Relaxed structures from a DFT study of these cases:
- W on Ga's site with added H near the interface of amorphous HfO2 on amorphous InGaZnO4
- W on Ga's site near the interface of amorphous HfO2 on amorphous InGaZnO4

They can include metastable forms and reference structures, such as a clean host or a free molecule. Learned potentials proposed many of the starting structures, and made any amorphous part.

A periodic cell (Ga19Hf40In20O160WZn20, net moment 1 μB), relaxed in r2SCAN:
260
Lattice="11 0 0 0 11 0 0 0 26.3517" pbc="T T T"
O 7.871 1.05 0.048
O 6.044 8.396 0.106
In 1.72 9.312 0.236
O 4.373 5.697 0.416
O 5.17 0.088 0.458
Ga 0.857 4.34 0.71
O 3.433 8.26 0.658
O 10.355 5.587 0.848
In 9.532 2.161 0.885
Zn 5.223 2.03 0.998
O 0.214 7.946 1.126
O 7.609 9.79 1.531
Zn 6.951 7.491 1.602
O 7.163 5.429 1.691
In 4.839 9.567 1.819
O 0.734 10.288 1.842
In 1.869 1.046 1.895
In 9.681 9.558 1.858
O 0.726 2.835 1.96
O 1.821 5.36 1.998
Zn 7.258 0.606 2.08
O 3.641 2.167 2.192
Ga 8.988 5.52 2.2
In 3.633 6.586 2.177
O 6.609 2.429 2.345
O 8.765 7.463 2.293
Ga 0.658 6.785 2.503
O 9.252 0.861 2.632
O 9.218 3.673 2.607
O 5.328 7.748 2.795
O 3.193 10.451 2.818
Zn 2.958 3.783 2.933
Zn 6.19 4.216 2.94
O 2.005 7.826 3.152
O 5.83 10.862 3.408
O 4.498 4.92 3.478
O 10.436 5.941 3.63
Ga 1.621 9.621 3.575
Zn 4.217 0.946 3.702
Zn 8.16 2.468 3.824
In 0.09 3.855 3.763
O 10.306 9.29 3.927
O 1.21 0.616 4.075
In 9.075 7.61 4.517
In 10.176 0.375 4.576
O 1.968 3.975 4.611
O 7.61 6.002 4.552
In 5.735 7.151 4.763
Ga 6.8 10.375 4.866
O 6.781 3.305 4.987
O 7.235 8.643 5.016
O 3.634 6.776 5.071
O 8.146 0.683 5.201
O 10.161 2.649 5.163
O 3.733 1.738 5.391
O 2.043 9.444 5.452
In 3.627 4.74 5.617
Ga 7.245 4.82 5.918
Zn 5.445 2.2 5.995
In 1.993 0.656 6.067
Ga 2.962 8.024 6.178
O 5.967 0.114 6.371
O 5.601 5.556 6.408
O 9.903 7.558 6.47
O 10.941 10.785 6.508
Zn 0.346 8.853 6.747
O 4.705 8.512 6.785
Ga 10.641 3.109 6.886
Ga 7.779 1.036 7.036
O 0.086 4.811 7.415
O 8.333 4.954 7.41
O 1.789 7.515 7.494
Ga 4.816 10.203 7.473
O 1.008 1.981 7.572
O 6.514 2.33 7.634
Ga 9.772 6.141 7.587
O 3.171 4.352 7.707
Zn 5.551 7.004 7.739
O 3.088 10.812 7.749
O 9.216 2.228 7.753
Zn 1.719 5.686 8.131
O 8.446 10.679 8.092
In 10.408 0.49 8.453
Zn 2.202 2.744 8.832
O 7.15 7.357 8.755
In 7.849 3.5 8.925
O 0.557 9.632 8.924
O 5.607 10.503 9.13
Zn 5.6 1.489 9.239
Ga 2.336 10.004 9.235
Ga 4.301 4.522 9.286
O 4.501 6.409 9.274
In 7.579 9.27 9.302
O 10.262 6.699 9.351
O 4.056 2.624 9.555
O 3.639 8.811 9.893
O 6.136 4.482 10.016
O 2.349 5.374 10.105
Ga 10.891 8.356 10.116
O 7.169 1.945 10.273
O 10.193 0.974 10.459
Ga 3.119 7.062 10.548
O 8.986 3.978 10.639
In 6.352 6.575 10.572
O 2.629 0.038 10.73
O 1.521 2.663 10.748
O 9.255 9.048 10.682
Ga 9.642 5.696 10.798
W 4.718 9.984 11.046
O 1.426 7.907 11.087
O 6.279 8.892 11.098
In 8.346 0.565 11.311
Zn 0.775 0.575 11.54
In 3.426 1.907 11.532
O 5.18 0.656 11.565
Ga 1.695 4.327 11.587
O 8.2 6.475 11.637
Zn 6.798 3.311 11.705
O 0.018 5.151 11.895
O 4.562 6.769 11.9
O 3.548 3.963 12.038
In 9.829 3.169 12.457
O 0.324 9.94 12.579
In 8.69 8.444 12.672
O 4.11 9.393 12.747
O 7.957 2.111 12.873
Ga 4.48 5.226 12.894
Ga 1.1 8.318 12.982
O 6.202 4.514 13.127
O 8.14 10.486 13.071
O 10.904 1.569 13.17
O 2.806 1.077 13.363
O 10.455 7.441 13.379
Zn 5.472 8.179 13.439
O 1.298 3.903 13.531
O 2.052 6.695 13.476
Zn 7.772 5.776 13.68
O 7.199 7.619 13.812
Zn 10.331 10.77 13.948
O 9.425 4.584 13.972
Hf 0.279 5.668 14.12
Zn 3.204 10.332 14.211
Hf 1.518 2.133 14.466
Hf 7.492 0.952 14.64
O 4.28 5.511 14.717
O 1.863 8.859 14.762
O 5.724 2.257 15.07
Hf 3 7.114 15.299
O 4.697 8.234 15.256
Hf 5.695 4.228 15.398
O 9.065 10.911 15.414
O 0.759 0.336 15.531
O 7.368 5.201 15.63
O 8.509 2.368 15.71
O 6.151 10.826 15.713
O 2.958 2.654 15.845
O 1.675 5.605 15.844
O 0.171 2.836 15.894
O 10.234 6.013 15.883
O 3.441 10.716 16.091
Hf 9.199 4.286 16.183
Hf 4.568 1.283 16.52
Hf 10.093 1.202 16.595
Hf 5.812 9.053 16.75
Hf 1.278 9.719 16.742
O 7.492 8.072 16.918
O 2.376 7.842 17.141
O 10.785 8.252 17.131
O 5.414 4.28 17.331
Hf 0.592 6.403 17.447
Hf 1.794 3.377 17.46
O 10.881 4.332 17.65
O 10.497 10.605 17.819
O 8.301 4.642 17.938
O 5.053 7.396 17.857
O 5.867 1.468 18.04
Hf 6.729 6.119 18.148
Hf 9.024 8.763 18.135
O 9.336 1.988 18.299
O 3.484 2.298 18.267
O 2.256 10.251 18.346
O 5.12 9.904 18.527
O 1.037 1.945 18.561
O 2.11 5.159 18.555
O 7.966 10.417 18.566
Hf 3.538 8.498 19.012
Hf 5.226 3.22 19.158
O 8.101 7.198 19.192
Hf 9.812 3.792 19.3
O 10.577 6.134 19.307
Hf 9.655 0.425 19.643
Hf 2.557 0.846 19.664
O 5.824 5.31 19.691
O 1.656 7.779 19.69
Hf 6.308 0.243 19.755
O 9.97 8.942 19.966
O 6.848 2.514 20.166
O 4.561 1.271 20.365
Hf 1.375 5.774 20.376
O 8.611 4.79 20.519
O 0.509 0.179 20.591
O 4.261 7.596 20.647
O 2.996 9.933 20.607
O 0.422 4.028 20.692
O 9.682 2.212 20.761
O 4.163 3.829 20.783
O 8.102 0.174 20.93
Hf 9.249 6.694 20.907
Hf 0.781 9.133 21.039
O 2.263 2.002 21.357
O 5.98 9.919 21.443
Hf 4.666 5.72 21.588
Hf 7.541 3.544 21.747
O 0.151 7.02 21.744
Hf 0.375 2.24 21.869
O 7.902 7.827 21.857
O 2.542 5.934 21.981
Hf 4.12 2.332 22.313
O 6.505 5.202 22.276
Hf 4.173 9.227 22.252
Hf 7.893 9.777 22.399
O 2.071 8.69 22.594
O 10.073 9.552 22.558
O 4.019 0.226 22.832
O 8.947 5.622 22.842
O 6.153 2.422 22.867
O 5.079 7.382 23.081
O 4.141 4.287 23.2
O 8.707 2.888 23.268
O 0.601 0.812 23.436
O 0.402 3.402 23.504
Hf 1.522 6.965 23.451
Hf 7.246 6.718 23.557
O 8.509 0.106 24.008
O 7.244 8.756 24.114
O 3.251 2.122 24.285
Hf 9.674 4.426 24.355
Hf 10.392 10.415 24.372
O 3.958 9.264 24.498
O 6.111 0.302 24.558
Hf 7.297 1.994 24.582
O 0.087 6.021 24.589
O 2.945 6.337 24.692
Hf 4.113 0.24 24.865
O 5.891 5.836 24.877
O 0.605 8.624 24.881
Hf 1.189 2.062 24.99
Hf 3.983 4.34 25.166
O 8.489 6.347 25.239
Hf 4.578 7.414 25.304
O 8.215 3.613 25.612
O 5.552 3.057 25.716
Hf 7.258 10.023 25.79
O 10.785 0.801 25.905
O 10.731 3.335 25.903
Hf 10.15 7.271 25.866
O 9.292 9.248 25.907
O 2.241 3.692 25.997
O 2.368 0.383 26.1
Zn 6.812 4.811 26.256

A periodic cell (Ga19Hf40In20O160WZn20, charge +2, net moment 1 μB), relaxed in r2SCAN:
260
Lattice="11 0 0 0 11 0 0 0 26.3517" pbc="T T T"
O 7.833 1.051 0.075
O 6.004 8.415 0.138
In 1.69 9.338 0.228
O 4.347 5.708 0.434
O 5.149 0.104 0.476
Ga 0.852 4.346 0.724
O 3.395 8.281 0.67
In 9.497 2.176 0.868
O 10.367 5.614 0.877
Zn 5.196 2.037 0.995
O 0.184 7.971 1.142
Zn 6.925 7.503 1.613
O 7.604 9.784 1.558
O 7.145 5.444 1.683
In 4.819 9.572 1.822
In 1.866 1.062 1.889
In 9.668 9.54 1.869
O 0.719 10.304 1.872
O 0.729 2.848 1.985
O 1.806 5.357 2.04
Zn 7.23 0.605 2.082
O 3.63 2.19 2.223
Ga 8.972 5.525 2.197
In 3.597 6.607 2.165
O 8.732 7.45 2.334
O 6.567 2.433 2.372
Ga 0.628 6.792 2.508
O 9.209 3.694 2.603
O 9.207 0.921 2.674
O 5.29 7.743 2.817
O 3.193 10.477 2.833
Zn 6.143 4.228 2.862
Zn 2.943 3.809 2.951
O 1.984 7.825 3.172
O 5.824 10.861 3.432
O 4.507 4.915 3.533
Ga 1.634 9.631 3.565
Zn 4.227 0.975 3.709
O 10.426 5.944 3.659
Zn 8.145 2.478 3.786
In 0.08 3.865 3.763
O 10.252 9.284 3.948
O 1.207 0.616 4.1
In 9.037 7.586 4.532
In 10.171 0.372 4.571
O 7.585 5.946 4.588
O 1.958 3.949 4.653
In 5.7 7.052 4.749
Ga 6.788 10.311 4.868
O 7.176 8.571 5.045
O 6.835 3.202 5.067
O 3.608 6.715 5.114
O 10.161 2.651 5.163
O 8.162 0.567 5.253
O 3.753 1.76 5.432
O 2.061 9.441 5.443
In 3.604 4.684 5.668
Ga 7.24 4.753 5.945
Zn 5.499 2.103 6.021
In 2.01 0.618 6.064
Ga 2.938 8.001 6.168
O 5.95 0.043 6.38
O 5.57 5.451 6.428
O 9.862 7.531 6.494
O 10.94 10.752 6.513
Zn 0.317 8.825 6.729
O 4.673 8.426 6.835
Ga 10.661 3.089 6.874
Ga 7.816 0.958 7.05
O 0.082 4.785 7.449
O 8.339 4.902 7.431
O 1.028 1.948 7.537
O 1.75 7.507 7.474
Ga 4.805 10.127 7.476
Ga 9.763 6.108 7.604
O 6.568 2.235 7.673
O 9.258 2.169 7.742
O 3.182 4.334 7.789
Zn 5.459 6.883 7.772
O 3.085 10.75 7.759
Zn 1.72 5.688 8.145
O 8.465 10.646 8.175
In 10.443 0.466 8.45
Zn 2.271 2.735 8.728
O 7.091 7.275 8.745
In 7.908 3.408 8.933
O 0.543 9.615 8.929
O 5.645 10.395 9.105
Ga 2.331 9.934 9.244
Zn 5.707 1.367 9.277
In 7.565 9.174 9.252
Ga 4.386 4.376 9.441
O 4.498 6.263 9.363
O 10.203 6.731 9.371
O 4.13 2.478 9.453
O 3.656 8.751 9.878
O 6.241 4.387 10.012
O 2.115 5.552 10.096
Ga 10.849 8.377 10.142
O 7.281 1.821 10.306
O 10.25 0.964 10.456
O 1.59 2.683 10.629
O 9.042 3.943 10.605
In 6.364 6.505 10.586
Ga 3.094 7.058 10.574
O 9.204 9.102 10.692
O 2.608 10.993 10.724
Ga 9.652 5.668 10.802
W 4.745 9.924 11.041
O 1.406 8.013 11.096
O 6.316 8.877 11.076
In 8.479 0.497 11.389
In 3.444 1.873 11.434
Zn 0.818 0.528 11.526
O 5.203 0.613 11.479
Ga 1.711 4.341 11.468
O 3.721 4.056 11.578
O 8.21 6.459 11.614
Zn 6.872 3.216 11.721
O 0.011 5.08 11.904
O 4.572 6.786 11.907
In 9.894 3.153 12.443
O 0.238 9.948 12.582
In 8.706 8.465 12.734
O 4.108 9.387 12.725
Ga 4.478 5.175 12.808
O 8.097 2.09 12.884
Ga 1.086 8.356 12.992
O 0.134 1.648 13.117
O 6.185 4.455 13.054
O 8.088 10.468 13.115
O 3.005 1.091 13.333
O 10.462 7.414 13.329
O 1.615 3.987 13.393
Zn 5.446 8.112 13.433
O 2.033 6.749 13.468
Zn 7.75 5.73 13.605
O 7.189 7.576 13.764
O 9.457 4.585 13.933
Hf 0.31 5.645 14.082
Zn 10.653 10.886 14.084
Zn 3.268 10.336 14.263
Hf 1.753 2.245 14.395
O 4.219 5.484 14.601
Hf 7.695 0.958 14.716
O 1.862 8.91 14.761
O 5.918 2.28 15.101
O 4.684 8.184 15.223
Hf 2.971 7.116 15.289
O 9.332 0.037 15.433
Hf 5.605 4.226 15.397
O 7.292 5.198 15.524
O 0.995 0.378 15.571
O 8.741 2.438 15.745
O 3.218 2.763 15.775
O 0.463 2.91 15.787
O 1.684 5.557 15.832
O 10.248 6.05 15.814
O 6.413 10.857 15.807
O 3.835 10.641 16.078
Hf 9.098 4.404 16.151
Hf 4.726 1.33 16.524
Hf 10.349 1.376 16.705
Hf 5.693 9.149 16.729
Hf 1.152 9.673 16.783
O 7.374 8.113 16.959
O 2.263 7.827 17.109
O 10.677 8.232 17.153
O 5.393 4.347 17.332
Hf 1.873 3.449 17.366
Hf 0.536 6.389 17.425
O 10.811 4.293 17.583
O 4.933 7.445 17.844
O 10.493 10.63 17.827
O 8.226 4.747 17.91
O 5.907 1.525 18.086
Hf 6.636 6.206 18.165
Hf 8.932 8.788 18.152
O 1.035 1.894 18.275
O 9.329 2.005 18.337
O 3.482 2.348 18.254
O 2.275 10.255 18.264
O 2.055 5.189 18.528
O 5.104 9.932 18.572
O 7.936 10.457 18.623
Hf 3.49 8.52 19.019
Hf 5.207 3.274 19.182
O 8.03 7.243 19.22
Hf 9.76 3.842 19.289
O 10.529 6.12 19.281
Hf 2.533 0.86 19.612
Hf 9.58 0.45 19.66
O 5.743 5.38 19.704
O 1.608 7.808 19.687
Hf 6.269 0.258 19.799
O 9.924 8.936 19.974
O 6.813 2.579 20.205
O 4.524 1.297 20.356
Hf 1.33 5.795 20.365
O 0.472 0.221 20.538
O 8.557 4.832 20.507
O 0.405 4.02 20.633
O 2.939 9.981 20.587
O 4.209 7.644 20.668
O 9.634 2.256 20.782
O 4.122 3.857 20.789
Hf 9.207 6.728 20.899
O 8.054 0.213 20.984
Hf 0.729 9.167 21.037
O 2.226 2.018 21.3
O 5.943 9.932 21.474
Hf 4.623 5.751 21.599
O 0.109 7.021 21.735
Hf 7.532 3.583 21.78
Hf 0.345 2.254 21.857
O 7.88 7.843 21.89
O 2.497 5.947 21.973
Hf 4.083 2.353 22.304
O 6.46 5.229 22.283
Hf 4.122 9.247 22.252
Hf 7.847 9.796 22.429
O 2.026 8.708 22.582
O 10.049 9.581 22.556
O 3.98 0.248 22.831
O 8.897 5.597 22.847
O 6.117 2.449 22.886
O 5.036 7.406 23.095
O 4.099 4.308 23.203
O 8.675 2.887 23.307
O 0.575 0.828 23.432
Hf 1.491 6.976 23.443
O 0.374 3.418 23.497
Hf 7.215 6.723 23.565
O 8.478 0.103 24.041
O 7.207 8.756 24.145
O 3.217 2.139 24.282
Hf 9.652 4.428 24.364
Hf 10.369 10.431 24.373
O 3.911 9.286 24.506
O 6.084 0.303 24.564
Hf 7.254 2.004 24.595
O 0.056 6.036 24.582
O 2.912 6.359 24.702
Hf 4.088 0.26 24.861
O 5.854 5.851 24.886
O 0.578 8.64 24.887
Hf 1.165 2.084 24.983
Hf 3.963 4.356 25.167
O 8.469 6.343 25.256
Hf 4.543 7.438 25.301
O 5.529 3.066 25.722
O 8.208 3.603 25.655
Hf 7.238 10.028 25.805
O 10.764 0.819 25.913
O 10.723 3.357 25.917
Hf 10.132 7.281 25.866
O 9.272 9.252 25.923
O 2.231 3.699 26.013
O 2.348 0.405 26.117
Zn 6.813 4.837 26.236

A periodic cell (Ga19Hf40In20O160WZn20, charge +1, net moment 2 μB), relaxed in r2SCAN:
260
Lattice="11 0 0 0 11 0 0 0 26.3517" pbc="T T T"
O 7.839 1.051 0.064
O 6.01 8.405 0.129
In 1.696 9.325 0.23
O 4.345 5.703 0.424
O 5.149 0.095 0.466
Ga 0.843 4.341 0.719
O 3.402 8.268 0.666
In 9.501 2.171 0.878
O 10.349 5.598 0.858
Zn 5.2 2.033 1.001
O 0.192 7.955 1.135
O 7.598 9.788 1.547
Zn 6.926 7.496 1.615
O 7.141 5.436 1.695
In 4.82 9.567 1.82
In 1.859 1.054 1.889
In 9.665 9.546 1.865
O 0.718 10.295 1.857
O 0.714 2.838 1.97
O 1.802 5.354 2.024
Zn 7.236 0.605 2.085
O 3.626 2.179 2.21
Ga 8.97 5.522 2.197
In 3.61 6.59 2.178
O 8.74 7.455 2.312
O 6.581 2.429 2.359
Ga 0.637 6.789 2.508
O 9.206 3.685 2.605
O 9.221 0.894 2.657
O 5.299 7.745 2.815
O 3.187 10.466 2.821
Zn 6.168 4.215 2.922
Zn 2.945 3.794 2.952
O 1.99 7.824 3.165
O 5.819 10.859 3.421
O 4.496 4.914 3.508
O 10.422 5.943 3.643
Ga 1.625 9.626 3.567
Zn 4.215 0.961 3.707
Zn 8.155 2.466 3.809
In 0.079 3.86 3.76
O 10.271 9.283 3.937
O 1.205 0.613 4.087
In 9.049 7.594 4.526
In 10.173 0.368 4.575
O 1.954 3.954 4.641
O 7.59 5.97 4.574
In 5.708 7.096 4.766
Ga 6.789 10.338 4.864
O 6.803 3.25 5.024
O 7.2 8.602 5.031
O 3.61 6.728 5.096
O 8.154 0.614 5.231
O 10.152 2.648 5.159
O 3.744 1.748 5.417
O 2.055 9.442 5.442
In 3.611 4.695 5.656
Ga 7.241 4.781 5.936
Zn 5.478 2.14 6.017
In 2.004 0.626 6.064
Ga 2.943 8.006 6.167
O 5.958 0.068 6.377
O 5.58 5.492 6.422
O 9.875 7.54 6.485
O 10.937 10.76 6.513
Zn 0.325 8.833 6.741
O 4.687 8.447 6.809
Ga 10.656 3.097 6.873
Ga 7.808 0.98 7.046
O 0.086 4.796 7.436
O 8.342 4.915 7.419
O 1.021 1.958 7.543
O 1.765 7.516 7.483
Ga 4.811 10.147 7.469
Ga 9.767 6.12 7.599
O 9.249 2.186 7.744
O 6.558 2.268 7.655
O 3.185 4.337 7.778
Zn 5.479 6.916 7.772
O 3.088 10.764 7.754
Zn 1.723 5.689 8.141
O 8.461 10.659 8.158
In 10.436 0.48 8.457
Zn 2.262 2.738 8.745
O 7.111 7.293 8.746
In 7.897 3.436 8.929
O 0.547 9.626 8.935
O 5.643 10.416 9.105
Ga 2.336 9.95 9.24
Zn 5.693 1.391 9.261
O 4.502 6.292 9.349
In 7.57 9.196 9.266
Ga 4.38 4.404 9.401
O 10.219 6.73 9.367
O 4.122 2.504 9.469
O 3.657 8.763 9.877
O 6.226 4.411 10.019
O 2.156 5.52 10.093
Ga 10.861 8.376 10.141
O 7.26 1.851 10.297
O 10.235 0.978 10.467
O 9.04 3.954 10.607
In 6.365 6.529 10.587
Ga 3.101 7.06 10.568
O 2.627 -0.001 10.728
O 1.581 2.672 10.658
O 9.218 9.1 10.7
Ga 9.659 5.676 10.8
W 4.742 9.939 11.04
O 1.414 7.989 11.1
O 6.313 8.866 11.08
In 8.443 0.505 11.375
Zn 0.818 0.549 11.519
O 5.208 0.623 11.496
In 3.454 1.881 11.455
Ga 1.717 4.337 11.486
O 3.701 4.04 11.649
O 8.217 6.462 11.627
Zn 6.853 3.232 11.718
O 0.018 5.093 11.906
O 4.568 6.784 11.911
In 9.885 3.15 12.43
O 0.286 9.956 12.583
In 8.707 8.461 12.726
O 4.13 9.39 12.742
Ga 4.48 5.185 12.824
O 8.075 2.095 12.884
Ga 1.1 8.351 12.992
O 0.106 1.64 13.134
O 6.19 4.462 13.079
O 8.106 10.472 13.121
O 10.472 7.425 13.348
O 2.988 1.089 13.351
O 1.577 3.98 13.421
Zn 5.467 8.128 13.429
O 2.042 6.743 13.482
Zn 7.762 5.736 13.609
O 7.202 7.582 13.787
O 9.46 4.578 13.939
Hf 0.31 5.646 14.084
Zn 10.621 10.868 14.066
Zn 3.269 10.332 14.258
Hf 1.723 2.231 14.401
O 4.226 5.479 14.626
Hf 7.684 0.952 14.706
O 1.869 8.902 14.776
O 5.901 2.274 15.099
O 4.692 8.178 15.23
Hf 2.98 7.109 15.298
O 9.317 0.022 15.435
Hf 5.629 4.226 15.39
O 7.31 5.202 15.542
O 0.975 0.369 15.577
O 8.724 2.425 15.747
O 3.185 2.743 15.79
O 0.434 2.901 15.805
O 1.686 5.554 15.844
O 10.251 6.043 15.824
O 6.402 10.85 15.8
O 3.824 10.638 16.084
Hf 9.115 4.387 16.152
Hf 4.709 1.329 16.522
Hf 10.332 1.354 16.698
Hf 5.697 9.145 16.727
Hf 1.159 9.667 16.779
O 7.378 8.11 16.959
O 2.273 7.822 17.121
O 10.683 8.228 17.152
O 5.401 4.335 17.329
Hf 1.863 3.439 17.373
Hf 0.542 6.386 17.43
O 10.82 4.295 17.597
O 4.94 7.437 17.848
O 10.488 10.618 17.832
O 8.236 4.732 17.912
O 5.899 1.515 18.083
Hf 8.937 8.783 18.15
Hf 6.642 6.195 18.156
O 1.033 1.885 18.292
O 9.329 1.999 18.337
O 3.48 2.345 18.263
O 2.274 10.251 18.268
O 2.06 5.183 18.537
O 5.104 9.923 18.576
O 7.936 10.45 18.621
Hf 3.491 8.514 19.017
Hf 5.209 3.269 19.179
O 8.034 7.234 19.215
Hf 9.758 3.835 19.289
O 10.53 6.119 19.285
Hf 2.531 0.855 19.614
Hf 9.581 0.445 19.66
O 5.747 5.374 19.699
O 1.608 7.803 19.691
Hf 6.267 0.252 19.796
O 9.923 8.928 19.976
O 6.816 2.574 20.201
O 4.525 1.291 20.359
Hf 1.33 5.789 20.368
O 0.471 0.213 20.541
O 8.556 4.827 20.505
O 0.402 4.017 20.636
O 2.94 9.974 20.588
O 4.209 7.636 20.666
O 9.633 2.25 20.784
O 4.125 3.852 20.787
Hf 9.207 6.722 20.899
O 8.053 0.208 20.981
Hf 0.729 9.161 21.039
O 2.225 2.014 21.302
O 5.943 9.926 21.472
Hf 4.624 5.746 21.597
O 0.109 7.016 21.738
Hf 7.534 3.577 21.78
Hf 0.344 2.252 21.859
O 7.88 7.838 21.887
O 2.498 5.943 21.974
Hf 4.084 2.347 22.303
O 6.46 5.222 22.28
Hf 4.123 9.241 22.253
Hf 7.849 9.79 22.427
O 2.027 8.703 22.583
O 10.051 9.574 22.553
O 3.979 0.242 22.829
O 8.896 5.589 22.842
O 6.117 2.446 22.881
O 5.038 7.398 23.092
O 4.099 4.303 23.2
O 8.674 2.882 23.308
O 0.574 0.823 23.428
Hf 1.489 6.973 23.446
O 0.373 3.414 23.495
Hf 7.213 6.718 23.565
O 8.48 0.096 24.034
O 7.206 8.754 24.138
O 3.217 2.135 24.278
Hf 9.644 4.429 24.371
Hf 10.369 10.425 24.374
O 3.915 9.28 24.503
O 6.084 0.302 24.558
Hf 7.253 2.006 24.598
O 0.054 6.032 24.581
O 2.912 6.353 24.697
Hf 4.087 0.255 24.861
O 5.856 5.843 24.884
O 0.579 8.633 24.884
Hf 1.162 2.075 24.981
Hf 3.957 4.35 25.165
O 8.468 6.345 25.244
Hf 4.545 7.429 25.305
O 8.194 3.612 25.65
O 5.523 3.06 25.72
Hf 7.236 10.027 25.801
O 10.762 0.81 25.906
O 10.714 3.344 25.909
Hf 10.129 7.277 25.868
O 9.271 9.248 25.918
O 2.221 3.697 26.003
O 2.346 0.397 26.107
Zn 6.789 4.826 26.257
